Relaxed surfaces of BaCu9Al4 (I4/mcm)

Miller indices refer to the conventional cell with roughly a = 8.4 Å, c = 11.8 Å. A slab's termination, or an adsorbate's site, needn't be the most stable one. Unless it was free, the lattice is the bulk crystal's, which may come from another functional.

A (110) slab with Al6Ba3Cu7 beyond the crystal's formula (Al18Ba6Cu34), relaxed in r2SCAN:
58
Lattice="8.3816 0 0 -0.038 8.3816 0 0 0 27.6803" pbc="T T F"
Ba 2.152 2.164 7.792
Ba 6.189 6.22 7.792
Al 1.061 7.287 8.729
Cu 2.958 5.399 8.843
Cu 5.347 1.184 8.943
Cu 7.184 3.029 8.943
Al 0.576 4.773 9.386
Al 3.573 7.784 9.386
Cu 7.803 0.576 9.505
Cu 4.718 3.647 9.564
Al 0.434 2.49 10.85
Al 5.855 7.936 10.85
Cu 1.631 0.323 10.869
Al 3.732 1.697 10.862
Cu 2.541 3.886 10.864
Al 6.664 4.642 10.862
Cu 4.469 5.823 10.864
Cu 2.047 6.306 10.935
Cu 8.028 6.749 10.869
Cu 6.275 2.097 10.951
Cu 7.833 0.547 12.206
Cu 4.716 3.649 12.232
Al 0.595 4.815 12.325
Al 3.532 7.765 12.325
Cu 5.311 1.127 12.922
Cu 7.241 3.066 12.922
Cu 3.01 5.347 13.052
Cu 1.106 7.242 13.07
Ba 2.09 2.099 13.84
Ba 6.254 6.282 13.84
Cu 7.237 1.139 14.611
Cu 5.333 3.035 14.628
Cu 1.103 5.316 14.759
Cu 3.033 7.255 14.759
Al 4.812 0.617 15.355
Al 7.749 3.567 15.355
Cu 3.627 4.733 15.448
Cu 0.511 7.835 15.474
Cu 6.297 2.076 16.745
Cu 2.069 6.284 16.729
Al 2.488 0.446 16.831
Cu 0.315 1.633 16.811
Cu 3.874 2.559 16.816
Al 1.68 3.739 16.819
Cu 5.802 4.496 16.816
Al 7.909 5.891 16.831
Al 4.612 6.685 16.819
Cu 6.713 8.059 16.811
Cu 3.625 4.735 18.116
Cu 0.54 7.806 18.175
Al 4.771 0.598 18.294
Al 7.768 3.608 18.294
Cu 1.159 5.353 18.737
Cu 2.996 7.198 18.737
Cu 5.386 2.983 18.837
Al 7.282 1.094 18.952
Ba 2.155 2.162 19.888
Ba 6.192 6.217 19.888

A (110) slab with Al6Ba5Cu7 beyond the crystal's formula (Al34Ba12Cu70), relaxed in r2SCAN:
116
Lattice="8.3816 0 0 0.076 16.7631 0 0 0 27.6803" pbc="T T F"
Ba 6.3 2.083 7.813
Ba 2.191 6.21 7.785
Ba 6.266 10.557 7.786
Ba 2.161 14.681 7.809
Al 7.319 7.288 8.719
Cu 5.424 5.388 8.839
Cu 3.031 1.169 8.934
Cu 1.197 3.008 8.939
Cu 3.07 9.562 8.94
Cu 1.218 11.433 8.931
Cu 5.428 13.76 8.851
Cu 7.276 15.593 8.85
Al 7.805 4.767 9.38
Al 4.806 7.778 9.378
Al 7.825 13.2 9.35
Al 4.881 16.151 9.36
Cu 0.609 8.962 9.504
Cu 0.567 0.557 9.56
Cu 3.667 3.635 9.555
Cu 3.682 12.026 9.566
Al 2.524 7.936 10.844
Al 7.978 10.884 10.832
Cu 6.76 0.317 10.866
Al 4.646 1.687 10.853
Al 7.958 2.498 10.865
Cu 5.842 3.88 10.859
Al 1.718 4.637 10.851
Cu 3.911 5.819 10.859
Cu 6.332 6.305 10.929
Cu 0.351 6.749 10.861
Cu 6.785 8.703 10.864
Al 4.681 10.077 10.859
Cu 2.131 10.481 10.94
Cu 5.87 12.265 10.865
Al 1.742 13.027 10.857
Cu 3.943 14.202 10.868
Cu 0.383 15.142 10.867
Al 2.583 16.319 10.854
Cu 2.116 2.096 10.959
Cu 6.356 14.671 10.959
Cu 0.552 0.545 12.225
Cu 3.672 3.649 12.222
Cu 0.582 8.93 12.202
Cu 3.692 12.027 12.232
Al 7.784 4.821 12.323
Al 4.85 7.762 12.326
Al 7.821 13.19 12.32
Al 4.884 16.142 12.322
Cu 3.075 1.124 12.931
Cu 1.14 3.068 12.926
Cu 3.102 9.51 12.916
Cu 1.178 11.448 12.922
Cu 5.368 5.347 13.05
Cu 7.277 7.243 13.068
Cu 5.396 13.713 13.066
Cu 7.31 15.62 13.066
Ba 6.294 2.093 13.839
Ba 2.124 6.282 13.841
Ba 6.334 10.482 13.84
Ba 2.164 14.67 13.841
Cu 1.147 1.143 14.614
Cu 3.062 3.05 14.614
Cu 1.181 9.52 14.612
Cu 3.09 11.416 14.63
Cu 5.382 15.639 14.75
Cu 7.28 5.315 14.758
Cu 5.355 7.253 14.765
Cu 7.318 13.695 14.754
Al 3.573 0.621 15.359
Al 0.636 3.573 15.36
Cu 4.765 4.736 15.448
Al 3.608 9.001 15.355
Al 0.674 11.942 15.357
Cu 7.876 7.833 15.478
Cu 4.785 13.114 15.459
Cu 7.906 16.218 15.455
Cu 2.102 2.092 16.722
Cu 6.326 6.282 16.74
Cu 6.342 14.667 16.721
Al 5.875 0.444 16.826
Cu 8.075 1.621 16.813
Cu 4.515 2.561 16.813
Al 6.715 3.736 16.824
Cu 2.588 4.498 16.815
Al 0.479 5.879 16.848
Al 3.777 6.686 16.821
Cu 1.672 8.061 16.817
Al 5.934 8.827 16.837
Cu 8.106 10.014 16.819
Cu 2.126 10.459 16.752
Cu 4.546 10.944 16.821
Al 6.74 12.127 16.829
Cu 2.615 12.883 16.821
Al 0.499 14.265 16.815
Al 3.811 15.077 16.827
Cu 1.698 16.446 16.814
Cu 4.776 4.737 18.114
Cu 4.791 13.128 18.126
Cu 7.891 16.206 18.121
Cu 7.849 7.802 18.177
Al 3.577 0.612 18.32
Al 0.632 3.563 18.33
Al 3.652 8.985 18.302
Al 0.653 11.996 18.301
Cu 7.24 5.33 18.749
Cu 5.388 7.201 18.741
Cu 7.26 13.755 18.741
Cu 5.427 15.594 18.746
Cu 1.182 1.17 18.83
Cu 3.03 3.003 18.829
Cu 3.034 11.375 18.841
Al 1.139 9.476 18.961
Ba 6.296 2.083 19.872
Ba 2.192 6.207 19.895
Ba 6.266 10.553 19.895
Ba 2.158 14.68 19.867

A (110) slab with Al10Ba5Cu3 beyond the crystal's formula (Al38Ba12Cu66), relaxed in r2SCAN:
116
Lattice="8.3816 0 0 0.076 16.7631 0 0 0 27.6803" pbc="T T F"
Ba 6.287 2.074 7.755
Ba 2.121 6.306 7.752
Ba 6.268 10.573 7.802
Ba 2.23 14.588 7.802
Al 5.278 5.268 8.746
Al 7.343 7.338 8.75
Al 7.356 15.645 8.74
Cu 3.026 1.148 8.943
Cu 1.175 3.018 8.935
Cu 5.465 13.772 8.861
Cu 3.072 9.582 8.955
Cu 1.242 11.418 8.962
Al 7.823 4.774 9.37
Al 4.802 7.82 9.382
Al 7.848 13.148 9.407
Al 4.844 16.151 9.394
Cu 0.571 0.562 9.508
Cu 3.619 3.603 9.509
Cu 0.631 8.979 9.525
Cu 3.704 12.031 9.581
Al 4.654 1.698 10.838
Al 7.932 2.48 10.841
Al 1.729 4.647 10.841
Cu 6.747 0.31 10.872
Cu 2.1 2.092 10.931
Cu 5.837 3.88 10.864
Cu 3.9 5.832 10.871
Cu 6.316 6.292 10.857
Cu 0.347 6.752 10.876
Al 2.518 7.934 10.856
Cu 6.789 8.703 10.886
Al 4.69 10.089 10.881
Al 7.983 10.872 10.867
Cu 5.879 12.267 10.89
Al 1.757 13.028 10.879
Cu 3.954 14.197 10.885
Cu 0.385 15.126 10.883
Al 2.561 16.304 10.857
Cu 2.147 10.481 10.968
Cu 6.37 14.68 10.954
Cu 0.547 0.545 12.204
Cu 3.663 3.643 12.204
Cu 0.584 8.931 12.235
Al 7.778 4.814 12.302
Al 4.849 7.758 12.313
Cu 3.7 12.031 12.253
Al 7.828 13.193 12.344
Al 4.883 16.148 12.333
Cu 3.067 1.131 12.907
Cu 1.137 3.065 12.9
Cu 3.109 9.506 12.933
Cu 1.184 11.446 12.939
Cu 5.366 5.347 13.024
Cu 7.259 7.224 13.036
Cu 5.41 13.725 13.076
Cu 7.31 15.623 13.08
Ba 6.293 2.095 13.835
Ba 2.124 6.281 13.836
Ba 6.333 10.482 13.844
Ba 2.164 14.668 13.845
Cu 1.147 1.14 14.601
Cu 3.047 3.038 14.604
Cu 1.198 9.539 14.644
Cu 7.274 5.317 14.741
Cu 5.349 7.257 14.748
Cu 3.091 11.416 14.656
Cu 7.321 13.698 14.78
Cu 5.391 15.632 14.773
Al 3.575 0.615 15.347
Al 0.629 3.57 15.337
Cu 4.758 4.732 15.427
Cu 7.874 7.832 15.446
Al 3.609 9.006 15.367
Al 0.68 11.949 15.379
Cu 4.794 13.12 15.476
Cu 7.91 16.218 15.477
Cu 2.088 2.083 16.726
Cu 6.31 6.282 16.713
Cu 6.358 14.671 16.749
Al 5.897 0.459 16.824
Cu 8.072 1.637 16.797
Cu 4.504 2.566 16.795
Al 6.701 3.735 16.801
Cu 2.578 4.496 16.791
Al 0.475 5.891 16.813
Al 3.767 6.674 16.799
Cu 1.668 8.06 16.794
Al 5.939 8.829 16.825
Cu 8.111 10.011 16.804
Cu 2.141 10.471 16.823
Cu 4.558 10.931 16.81
Al 6.729 12.116 16.839
Cu 2.621 12.883 16.816
Al 0.526 14.283 16.84
Al 3.803 15.065 16.842
Cu 1.71 16.453 16.808
Cu 4.754 4.732 18.1
Cu 7.827 7.784 18.155
Cu 4.839 13.16 18.172
Cu 7.887 16.201 18.173
Al 3.614 0.613 18.287
Al 0.61 3.615 18.273
Al 3.656 8.943 18.298
Al 0.634 11.989 18.311
Cu 7.216 5.345 18.718
Cu 5.385 7.181 18.725
Cu 7.283 13.745 18.745
Cu 5.432 15.615 18.737
Cu 2.993 2.992 18.819
Al 1.101 1.118 18.94
Al 1.115 9.425 18.931
Al 3.18 11.496 18.935
Ba 6.227 2.176 19.878
Ba 2.189 6.19 19.878
Ba 6.336 10.457 19.929
Ba 2.171 14.689 19.926

A (110) slab with Al8Ba3Cu5 beyond the crystal's formula (Al20Ba6Cu32), relaxed in r2SCAN:
58
Lattice="8.3816 0 0 -0.038 8.3816 0 0 0 27.6803" pbc="T T F"
Ba 2.086 2.095 7.767
Ba 6.258 6.286 7.767
Al 3.098 5.26 8.767
Al 1.036 7.313 8.767
Cu 5.353 1.167 8.955
Cu 7.201 3.024 8.955
Al 0.554 4.766 9.394
Al 3.58 7.806 9.394
Cu 7.794 0.585 9.53
Cu 4.759 3.606 9.53
Cu 1.635 0.312 10.89
Al 3.723 1.712 10.86
Cu 6.277 2.095 10.95
Al 0.449 2.479 10.86
Cu 2.537 3.879 10.89
Al 6.649 4.651 10.86
Cu 4.476 5.827 10.89
Cu 2.067 6.286 10.878
Cu 8.039 6.745 10.89
Al 5.867 7.921 10.86
Cu 7.833 0.546 12.229
Cu 4.72 3.645 12.229
Al 0.597 4.81 12.324
Al 3.537 7.763 12.324
Cu 5.315 1.13 12.921
Cu 7.238 3.061 12.921
Cu 3.011 5.346 13.045
Cu 1.122 7.226 13.045
Ba 2.086 2.095 13.84
Ba 6.258 6.286 13.84
Cu 7.221 1.155 14.635
Cu 5.332 3.036 14.635
Cu 1.106 5.321 14.76
Cu 3.028 7.252 14.76
Al 4.807 0.619 15.357
Al 7.747 3.572 15.357
Cu 3.624 4.736 15.452
Cu 0.51 7.836 15.452
Cu 2.067 6.286 16.731
Al 2.477 0.46 16.82
Cu 0.304 1.636 16.79
Cu 6.277 2.095 16.802
Cu 3.867 2.555 16.79
Al 1.695 3.73 16.82
Cu 5.807 4.503 16.79
Al 7.894 5.903 16.82
Al 4.621 6.67 16.82
Cu 6.709 8.07 16.79
Cu 3.584 4.776 18.15
Cu 0.55 7.797 18.15
Al 4.764 0.575 18.287
Al 7.79 3.615 18.287
Cu 1.143 5.358 18.725
Cu 2.991 7.215 18.725
Al 7.308 1.069 18.913
Al 5.246 3.122 18.913
Ba 2.086 2.095 19.913
Ba 6.258 6.286 19.913

A (110) slab with Ba2 beyond the crystal's formula (Al16Ba6Cu36), relaxed in r2SCAN:
58
Lattice="8.3816 0 0 -0.038 8.3816 0 0 0 27.6803" pbc="T T F"
Ba 2.086 2.095 7.808
Ba 6.258 6.286 7.808
Cu 2.99 5.367 8.845
Cu 1.144 7.205 8.845
Cu 5.351 1.165 8.928
Cu 7.203 3.026 8.928
Al 0.595 4.808 9.349
Al 3.539 7.765 9.349
Cu 7.82 0.559 9.558
Cu 4.733 3.632 9.558
Al 3.739 1.684 10.85
Al 0.433 2.507 10.85
Al 6.676 4.635 10.85
Al 5.839 7.938 10.85
Cu 1.625 0.314 10.859
Cu 6.277 2.095 10.948
Cu 2.546 3.876 10.859
Cu 4.479 5.818 10.859
Cu 8.037 6.755 10.859
Cu 2.067 6.286 10.953
Cu 7.833 0.546 12.219
Cu 4.72 3.645 12.219
Al 0.601 4.813 12.321
Al 3.533 7.759 12.321
Cu 5.31 1.124 12.925
Cu 7.243 3.066 12.925
Cu 3.026 5.331 13.065
Cu 1.107 7.241 13.065
Ba 2.086 2.095 13.84
Ba 6.258 6.286 13.84
Cu 7.236 1.14 14.615
Cu 5.317 3.051 14.615
Cu 1.1 5.315 14.755
Cu 3.034 7.257 14.755
Al 4.811 0.623 15.359
Al 7.743 3.568 15.359
Cu 3.623 4.737 15.461
Cu 0.511 7.835 15.461
Cu 6.277 2.095 16.727
Cu 2.067 6.286 16.732
Al 2.505 0.444 16.83
Cu 0.307 1.627 16.822
Cu 3.865 2.564 16.822
Al 1.667 3.747 16.83
Cu 5.797 4.505 16.822
Al 7.911 5.875 16.83
Al 4.605 6.697 16.83
Cu 6.718 8.067 16.822
Cu 3.61 4.75 18.123
Cu 0.524 7.823 18.123
Al 4.805 0.617 18.331
Al 7.749 3.574 18.331
Cu 7.2 1.176 18.836
Cu 5.353 3.015 18.836
Cu 1.141 5.356 18.752
Cu 2.993 7.216 18.752
Ba 2.086 2.095 19.872
Ba 6.258 6.286 19.872

A (110) slab with Al2Ba4 beyond the crystal's formula (Al34Ba12Cu72), relaxed in r2SCAN:
118
Lattice="8.3816 0 0 0.076 16.7631 0 0 0 30.6646" pbc="T T F"
Al 5.508 13.837 8.887
Ba 6.396 10.375 9.234
Ba 2.027 14.714 9.218
Ba 6.297 2.055 9.283
Ba 2.142 6.289 9.297
Cu 3.091 11.399 10.324
Cu 1.169 1.182 10.366
Cu 3.03 3.03 10.359
Cu 7.248 5.346 10.421
Cu 5.383 7.214 10.424
Cu 1.236 9.543 10.36
Cu 7.387 13.686 10.368
Cu 5.393 15.722 10.367
Al 0.632 3.576 10.844
Al 3.631 9.004 10.843
Al 3.558 0.638 10.858
Al 0.705 11.94 10.856
Cu 4.773 4.752 11.05
Cu 7.873 7.817 11.057
Cu 4.768 13.082 11.081
Cu 7.891 16.209 11.066
Al 6.711 3.74 12.34
Al 0.477 5.874 12.345
Al 3.781 6.699 12.35
Al 5.921 8.822 12.35
Al 6.758 12.134 12.325
Cu 6.344 14.658 12.337
Al 3.824 15.074 12.315
Al 5.873 0.45 12.365
Cu 8.072 1.624 12.364
Cu 4.512 2.572 12.366
Cu 2.585 4.507 12.366
Cu 6.324 6.286 12.426
Cu 1.671 8.064 12.368
Cu 8.113 10.015 12.357
Cu 2.153 10.48 12.449
Cu 4.563 10.926 12.38
Cu 2.617 12.885 12.383
Al 0.506 14.249 12.365
Cu 1.708 16.439 12.353
Cu 2.105 2.095 12.464
Cu 4.764 4.742 13.706
Cu 7.872 7.833 13.711
Cu 4.807 13.125 13.711
Cu 7.902 16.206 13.705
Al 3.58 0.619 13.834
Al 0.633 3.567 13.819
Al 3.608 8.995 13.839
Al 0.673 11.952 13.852
Cu 7.28 5.32 14.414
Cu 5.357 7.241 14.412
Cu 7.288 13.721 14.382
Cu 5.415 15.621 14.382
Cu 1.143 1.13 14.558
Cu 3.067 3.062 14.56
Cu 1.175 9.519 14.553
Cu 3.109 11.428 14.559
Ba 6.295 2.102 15.333
Ba 2.125 6.28 15.332
Ba 6.32 10.485 15.335
Ba 2.176 14.659 15.33
Cu 5.353 5.319 16.105
Cu 7.277 7.252 16.107
Cu 5.387 13.717 16.106
Cu 7.32 15.625 16.111
Cu 3.063 1.141 16.253
Cu 1.139 3.062 16.25
Cu 3.081 9.524 16.283
Cu 1.207 11.423 16.283
Al 7.787 4.814 16.845
Al 4.84 7.763 16.831
Al 7.822 13.193 16.812
Al 4.888 16.15 16.826
Cu 0.547 0.549 16.954
Cu 3.655 3.639 16.958
Cu 0.594 8.939 16.96
Cu 3.688 12.02 16.953
Cu 2.095 2.095 18.238
Cu 6.315 6.287 18.2
Cu 6.343 14.665 18.216
Cu 6.749 0.318 18.297
Al 4.639 1.683 18.315
Al 7.943 2.508 18.32
Cu 5.834 3.874 18.299
Al 1.709 4.642 18.324
Cu 3.907 5.81 18.299
Cu 0.348 6.758 18.301
Al 2.547 7.931 18.299
Cu 6.788 8.706 18.312
Al 4.671 10.071 18.35
Cu 2.152 10.487 18.328
Al 7.989 10.896 18.3
Cu 5.879 12.259 18.282
Al 1.737 13.011 18.34
Cu 3.932 14.218 18.285
Cu 0.383 15.13 18.308
Al 2.575 16.323 18.315
Cu 0.546 0.565 19.608
Cu 3.647 3.63 19.615
Cu 0.605 8.935 19.599
Cu 3.727 12.063 19.584
Al 7.788 4.806 19.82
Al 4.862 7.743 19.806
Al 7.79 13.205 19.809
Al 4.865 16.141 19.821
Cu 3.036 1.168 20.241
Cu 1.172 3.036 20.243
Cu 5.389 5.352 20.305
Cu 7.251 7.2 20.299
Cu 3.103 9.423 20.298
Cu 1.109 11.459 20.297
Cu 5.405 13.746 20.341
Cu 7.259 15.601 20.305
Ba 6.277 2.093 21.368
Ba 2.123 6.327 21.381
Ba 6.469 10.431 21.446
Ba 2.1 14.769 21.43
Al 2.988 11.307 21.778

A (110) slab with Al4Ba5Cu7 beyond the crystal's formula (Al32Ba12Cu70), relaxed in r2SCAN:
114
Lattice="8.3816 0 0 0.076 16.7631 0 0 0 27.6803" pbc="T T F"
Ba 6.294 2.083 7.801
Ba 2.139 6.293 7.845
Ba 6.328 10.524 7.849
Ba 2.171 14.663 7.811
Cu 3.02 1.155 8.93
Cu 1.138 3.041 8.924
Cu 5.313 5.297 8.86
Cu 3.101 9.538 8.935
Cu 1.241 11.416 8.942
Cu 5.438 13.75 8.856
Cu 7.272 15.591 8.854
Al 7.742 4.798 9.362
Al 4.853 7.735 9.364
Al 7.839 13.2 9.364
Al 4.875 16.148 9.355
Cu 0.55 0.562 9.556
Cu 3.608 3.609 9.557
Cu 0.677 9.006 9.637
Cu 3.706 12.018 9.566
Al 1.684 4.643 10.846
Cu 6.36 6.328 10.804
Cu 6.84 8.693 10.848
Cu 6.744 0.317 10.865
Al 4.629 1.685 10.853
Cu 2.08 2.1 10.933
Al 7.934 2.5 10.866
Cu 5.811 3.885 10.883
Cu 3.904 5.806 10.883
Cu 0.344 6.786 10.853
Al 2.557 7.944 10.871
Al 4.705 10.058 10.852
Al 8.007 10.901 10.862
Cu 5.885 12.26 10.872
Al 1.755 13.024 10.859
Cu 3.949 14.199 10.87
Cu 0.381 15.143 10.863
Al 2.573 16.318 10.857
Cu 2.202 10.507 10.975
Cu 6.353 14.674 10.963
Cu 0.54 0.547 12.223
Cu 3.644 3.641 12.221
Cu 0.605 8.939 12.243
Al 7.756 4.825 12.294
Al 4.87 7.739 12.285
Cu 3.724 12.037 12.252
Al 7.828 13.199 12.326
Al 4.879 16.145 12.336
Cu 3.055 1.129 12.911
Cu 1.123 3.076 12.92
Cu 3.13 9.493 12.95
Cu 1.188 11.447 12.94
Cu 5.36 5.346 13.028
Cu 7.262 7.232 13.036
Cu 5.415 13.723 13.074
Cu 7.32 15.628 13.069
Ba 6.287 2.101 13.84
Ba 2.118 6.288 13.84
Ba 6.34 10.475 13.84
Ba 2.171 14.662 13.841
Cu 1.138 1.135 14.611
Cu 3.042 3.04 14.607
Cu 1.196 9.531 14.644
Cu 7.27 5.316 14.74
Cu 5.328 7.27 14.731
Cu 3.098 11.417 14.653
Cu 7.334 13.687 14.76
Cu 5.403 15.634 14.769
Al 3.579 0.619 15.345
Al 0.63 3.564 15.355
Cu 4.734 4.726 15.429
Cu 7.853 7.824 15.438
Al 3.588 9.024 15.395
Al 0.701 11.938 15.387
Cu 4.814 13.122 15.459
Cu 7.918 16.216 15.457
Cu 2.104 2.09 16.718
Cu 6.256 6.256 16.705
Cu 6.378 14.663 16.747
Al 5.885 0.445 16.823
Cu 8.076 1.62 16.817
Cu 4.509 2.564 16.81
Al 6.703 3.739 16.821
Cu 2.573 4.503 16.808
Al 0.45 5.862 16.818
Al 3.753 6.706 16.829
Cu 1.618 8.07 16.832
Al 5.9 8.819 16.809
Cu 8.114 9.977 16.827
Cu 4.553 10.957 16.798
Al 6.773 12.12 16.834
Cu 2.647 12.878 16.797
Al 0.524 14.263 16.814
Al 3.828 15.078 16.827
Cu 1.714 16.447 16.815
Cu 2.098 10.435 16.876
Cu 7.78 7.757 18.043
Cu 4.751 4.745 18.115
Cu 4.85 13.154 18.124
Cu 7.908 16.201 18.124
Al 3.582 0.616 18.325
Al 0.619 3.563 18.317
Al 3.605 9.028 18.316
Al 0.716 11.965 18.318
Cu 7.217 5.348 18.739
Cu 5.357 7.225 18.745
Cu 1.186 1.172 18.826
Cu 3.02 3.013 18.824
Cu 3.145 11.466 18.82
Cu 7.32 13.722 18.757
Cu 5.437 15.608 18.75
Ba 2.13 6.239 19.832
Ba 6.318 10.47 19.835
Ba 6.287 2.101 19.869
Ba 2.164 14.68 19.879

A (110) slab with Ba4Cu2 beyond the crystal's formula (Al32Ba12Cu74), relaxed in r2SCAN:
118
Lattice="8.3816 0 0 0.076 16.7631 0 0 0 29.2526" pbc="T T F"
Cu 5.448 13.765 8.21
Ba 6.355 10.44 8.545
Ba 2.118 14.689 8.545
Ba 6.293 2.091 8.582
Ba 2.134 6.279 8.585
Cu 1.176 1.183 9.644
Cu 3.027 3.019 9.637
Cu 1.225 9.546 9.629
Cu 3.073 11.393 9.612
Cu 7.237 5.353 9.712
Cu 5.386 7.211 9.711
Cu 7.334 13.722 9.689
Cu 5.419 15.654 9.691
Al 3.566 0.625 10.139
Al 0.63 3.575 10.135
Al 3.622 8.997 10.125
Al 0.684 11.944 10.133
Cu 4.77 4.75 10.338
Cu 7.861 7.82 10.337
Cu 4.773 13.092 10.374
Cu 7.904 16.215 10.374
Al 5.879 0.441 11.642
Cu 4.519 2.563 11.644
Al 6.712 3.748 11.634
Cu 2.582 4.507 11.646
Al 0.467 5.875 11.633
Al 3.778 6.697 11.637
Cu 1.664 8.064 11.64
Al 5.918 8.825 11.631
Cu 8.113 10.008 11.634
Al 6.755 12.127 11.631
Al 0.507 14.258 11.639
Al 3.823 15.079 11.632
Cu 1.709 16.446 11.648
Cu 8.073 1.631 11.655
Cu 2.105 2.099 11.749
Cu 6.314 6.289 11.731
Cu 2.15 10.476 11.728
Cu 4.558 10.933 11.655
Cu 2.613 12.888 11.653
Cu 6.357 14.664 11.715
Cu 4.758 4.738 13
Cu 7.869 7.837 13.003
Cu 4.802 13.121 12.997
Cu 7.914 16.215 13.019
Al 3.578 0.622 13.107
Al 0.636 3.57 13.11
Al 3.605 9.001 13.107
Al 0.676 11.946 13.1
Cu 7.276 5.319 13.709
Cu 5.346 7.255 13.711
Cu 7.316 13.7 13.715
Cu 5.4 15.633 13.71
Cu 1.178 9.521 13.836
Cu 3.101 11.428 13.847
Cu 1.151 1.14 13.854
Cu 3.07 3.057 13.852
Ba 6.298 2.095 14.628
Ba 2.122 6.286 14.624
Ba 6.327 10.481 14.625
Ba 2.168 14.663 14.627
Cu 5.35 5.325 15.401
Cu 7.269 7.242 15.399
Cu 5.395 13.717 15.405
Cu 7.317 15.624 15.416
Cu 3.073 1.127 15.541
Cu 1.143 3.062 15.544
Cu 3.096 9.511 15.542
Cu 1.18 11.444 15.538
Al 7.783 4.811 16.142
Al 4.842 7.76 16.145
Al 4.89 16.144 16.145
Cu 0.551 0.544 16.25
Cu 0.581 8.93 16.234
Al 7.82 13.199 16.153
Cu 3.662 3.643 16.252
Cu 3.693 12.024 16.255
Cu 2.106 2.093 17.522
Cu 6.315 6.283 17.504
Cu 2.139 10.481 17.538
Cu 6.345 14.669 17.525
Cu 6.756 0.318 17.612
Al 4.642 1.684 17.616
Al 7.952 2.506 17.62
Cu 5.837 3.874 17.606
Al 1.708 4.633 17.618
Cu 3.901 5.819 17.609
Cu 0.346 6.751 17.598
Al 2.54 7.94 17.611
Cu 6.787 8.698 17.604
Al 4.673 10.066 17.62
Al 7.988 10.887 17.614
Cu 5.883 12.256 17.599
Al 1.741 13.018 17.621
Cu 3.938 14.212 17.598
Cu 0.382 15.137 17.618
Al 2.577 16.319 17.622
Cu 0.559 0.562 18.915
Cu 3.65 3.631 18.914
Cu 0.592 8.93 18.879
Cu 3.723 12.053 18.879
Al 7.789 4.806 19.118
Al 4.853 7.757 19.113
Al 7.812 13.2 19.12
Al 4.874 16.147 19.127
Cu 3.034 1.171 19.542
Cu 1.183 3.028 19.54
Cu 5.393 5.362 19.615
Cu 7.244 7.198 19.609
Cu 3.077 9.49 19.562
Cu 1.161 11.422 19.563
Cu 5.422 13.751 19.641
Cu 7.27 15.599 19.623
Ba 6.286 2.102 20.667
Ba 2.127 6.29 20.67
Ba 6.378 10.456 20.707
Ba 2.14 14.705 20.707
Cu 3.048 11.38 21.042

A (110) slab with Ba4Cu4 beyond the crystal's formula (Al32Ba12Cu76), relaxed in r2SCAN:
120
Lattice="11.8266 0 0 0 11.8803 0 0 0 29.2526" pbc="T T F"
Cu 0 7.695 8.176
Cu 0 10.125 8.176
Ba 2.981 0.015 8.545
Ba 8.845 0.015 8.545
Ba 2.981 5.925 8.545
Ba 8.845 5.925 8.545
Cu 0 1.674 9.614
Cu 0 4.266 9.614
Cu 4.599 2.97 9.721
Cu 7.227 2.97 9.721
Cu 5.913 7.585 9.652
Cu 1.461 8.91 9.664
Cu 10.365 8.91 9.664
Cu 5.913 10.235 9.652
Al 2.086 2.97 10.138
Al 9.741 2.97 10.138
Al 3.87 8.91 10.15
Al 7.957 8.91 10.15
Cu 0 6.672 10.34
Cu 0 11.148 10.34
Cu 5.913 0.796 10.354
Cu 5.913 5.145 10.354
Al 3.828 1.466 11.642
Al 7.998 1.466 11.642
Al 3.828 4.474 11.642
Al 7.998 4.474 11.642
Al 2.075 7.401 11.635
Al 9.752 7.401 11.635
Cu 0 8.91 11.642
Al 2.075 10.419 11.635
Al 9.752 10.419 11.635
Cu 1.374 0.938 11.657
Cu 10.453 0.938 11.657
Cu 0 2.97 11.738
Cu 5.913 2.97 11.734
Cu 1.374 5.002 11.657
Cu 10.453 5.002 11.657
Cu 4.535 6.867 11.653
Cu 7.291 6.867 11.653
Cu 4.535 10.954 11.653
Cu 7.291 10.954 11.653
Cu 5.913 8.91 11.757
Cu 5.913 0.775 13.003
Cu 5.913 5.165 13.003
Cu 0 6.729 12.98
Cu 0 11.092 12.98
Al 2.071 2.97 13.127
Al 9.755 2.97 13.127
Al 3.822 8.91 13.111
Al 8.004 8.91 13.111
Cu 4.552 2.97 13.716
Cu 7.275 2.97 13.716
Cu 1.341 8.91 13.684
Cu 10.485 8.91 13.684
Cu 5.913 7.548 13.849
Cu 5.913 10.272 13.849
Cu 0 1.605 13.857
Cu 0 4.336 13.857
Ba 2.955 0 14.626
Ba 8.872 0 14.626
Ba 2.955 5.94 14.626
Ba 8.872 5.94 14.626
Cu 5.913 1.608 15.404
Cu 5.913 4.332 15.404
Cu 0 7.545 15.396
Cu 0 10.276 15.396
Cu 4.552 8.91 15.537
Cu 7.275 8.91 15.537
Cu 1.341 2.97 15.569
Cu 10.485 2.97 15.569
Al 3.822 2.97 16.141
Al 8.004 2.97 16.141
Al 2.071 8.91 16.126
Al 9.755 8.91 16.126
Cu 5.913 6.715 16.249
Cu 5.913 11.105 16.249
Cu 0 0.789 16.273
Cu 0 5.152 16.273
Cu 5.913 2.97 17.496
Cu 0 8.91 17.515
Cu 5.913 8.91 17.519
Cu 4.535 0.926 17.599
Cu 7.291 0.926 17.599
Al 2.075 1.461 17.617
Al 9.752 1.461 17.617
Cu 0 2.97 17.61
Al 2.075 4.479 17.617
Al 9.752 4.479 17.617
Cu 4.535 5.014 17.599
Cu 7.291 5.014 17.599
Cu 1.374 6.878 17.595
Cu 10.453 6.878 17.595
Al 3.828 7.406 17.611
Al 7.998 7.406 17.611
Al 3.828 10.414 17.611
Al 7.998 10.414 17.611
Cu 1.374 10.942 17.595
Cu 10.453 10.942 17.595
Cu 0 0.732 18.913
Cu 0 5.208 18.913
Cu 5.913 6.736 18.899
Cu 5.913 11.085 18.899
Al 3.87 2.97 19.103
Al 7.957 2.97 19.103
Al 2.086 8.91 19.115
Al 9.741 8.91 19.115
Cu 4.599 8.91 19.532
Cu 7.227 8.91 19.532
Cu 5.913 1.645 19.601
Cu 1.461 2.97 19.589
Cu 10.365 2.97 19.589
Cu 5.913 4.295 19.601
Cu 0 7.614 19.638
Cu 0 10.207 19.638
Ba 2.981 5.955 20.708
Ba 8.845 5.955 20.708
Ba 2.981 11.865 20.708
Ba 8.845 11.865 20.708
Cu 0 1.755 21.077
Cu 0 4.185 21.077
